Relaxed crystal structures

NdNi2Sb2 (I4/mmm), relaxed in r2SCAN:
{"group": "I4/mmm", "cell": {"a": 4.345, "c": 10.614}, "sites": [["Nd", "2a", 0, 0, 0], ["Ni", "4d", 0, 0.5, 0.25], ["Sb", "4e", 0, 0, 0.3636]]}

Ni2Ir2Pt (I4/mmm), relaxed in PBEsol:
{"group": "I4/mmm", "cell": {"a": 2.68, "c": 17.876}, "sites": [["Pt", "2a", 0, 0, 0], ["Ni", "4e", 0, 0, 0.3994], ["Ir", "4e", 0, 0, 0.1975]]}

Ni2Ir2Pt (C2/m), relaxed in r2SCAN:
{"group": "I2/m", "cell": {"a": 5.891, "b": 3.726, "c": 5.952, "beta": 90.98}, "sites": [["Pt", "2a", 0, 0, 0], ["Ni", "4i", 0.1959, 0, 0.4014], ["Ir", "4i", 0.5956, 0, 0.1944]]}

Ni2RhIr2 (C2/m), relaxed in r2SCAN:
{"group": "I2/m", "cell": {"a": 5.83, "b": 3.694, "c": 5.907, "beta": 91.12}, "sites": [["Rh", "2a", 0, 0, 0], ["Ni", "4i", 0.1983, 0, 0.3995], ["Ir", "4i", 0.5965, 0, 0.1966]]}

Ni2RhIr2 (C2/m), relaxed in r2SCAN:
{"group": "C2/m", "cell": {"a": 8.35, "b": 3.696, "c": 8.25, "beta": 91.24}, "sites": [["Ir", "4i", 0.1503, 0, 0.0468], ["Ni", "4i", 0.4498, 0, 0.1484], ["Ni", "4i", 0.7464, 0, 0.2475], ["Ir", "4i", 0.0482, 0, 0.3418], ["Rh", "4i", 0.3504, 0, 0.4465]]}

Ni2RhIr2 (Cmcm), relaxed in r2SCAN:
{"group": "Cmcm", "cell": {"a": 13.27, "b": 4.513, "c": 4.286}, "sites": [["Rh", "4c", 0, 0.3199, 0.25], ["Ir", "8g", 0.1972, 0.3243, 0.25], ["Ni", "8g", 0.4014, 0.3312, 0.25]]}

Ni2RhIr2 (Immm), relaxed in r2SCAN:
{"group": "Immm", "cell": {"a": 2.673, "b": 3.651, "c": 13.103}, "sites": [["Rh", "2a", 0, 0, 0], ["Ir", "4i", 0, 0, 0.1991], ["Ni", "4i", 0, 0, 0.4025]]}
